Relaxed structures: NbGaF6

One point defect at a time was put into NbGaF6: F vacancy; Ga vacancy. The perfect cell has 32 atoms. Its lattice was held, and the atoms relaxed.

NbGaF6 (R-3), relaxed in PBEsol:
{"group": "R-3", "cell": {"a": 6.286, "c": 15.611}, "sites": [["F", "18f", 0.0512, 0.4866, 0.2371], ["Ga", "3a", 0, 0, 0], ["Nb", "3b", 0, 0, 0.5]]}

A neutral F vacancy in NbGaF6 (R-3), 32-atom cell, spin-polarized, relaxed in PBEsol:
31
Lattice="6.2861 3.6293 -5.2038 0 7.2585 5.2038 6.2861 -3.6293 5.2038" pbc="T T T"
F 8.656 2.22 -1.574
F 3.254 3.305 -1.576
F 1.782 1.088 -1.415
F 7.511 6.875 -1.18
Ga 3.106 4.964 0.373
Ga 9.146 5.772 0.583
F 2.326 -0.474 1.099
F 6.211 1.662 1.122
F 4.57 9.547 1.476
F 3.911 3.066 1.687
F 1.287 4.594 1.697
F 3.084 7.277 1.714
F 12.275 2.47 1.907
Nb 3.628 -1.303 2.215
Nb 3.188 8.951 2.605
F 4.197 0.589 2.709
F 6.323 3.921 2.699
Nb 5.339 2.322 2.753
Nb 12.461 4.04 2.93
F 5.022 -1.896 3.35
F 6.519 1.349 3.829
F 4.483 8.201 3.805
F 0.164 5.69 3.883
F 11.112 3.495 4.111
F 4.342 2.884 4.374
Ga 6.509 7.246 4.83
Ga 6.417 -3.245 5.251
F 4.957 6.126 5.954
F 8.17 6.073 6.667
F 3.187 4.176 6.806
F 4.906 1.331 7.042

A neutral Ga vacancy in NbGaF6 (R-3), 32-atom cell, spin-polarized, relaxed in PBEsol:
{"group": "R-3", "cell": {"a": 12.572, "c": 15.611}, "sites": [["F", "18f", 0.0215, 0.2605, 0.7613], ["F", "18f", 0.0219, 0.7595, 0.7609], ["F", "18f", 0.0703, 0.9272, 0.4293], ["F", "18f", 0.0952, 0.9025, 0.9014], ["Ga", "9e", 0, 0.5, 0], ["Nb", "3b", 0, 0, 0.5], ["Nb", "9d", 0, 0.5, 0.5]]}
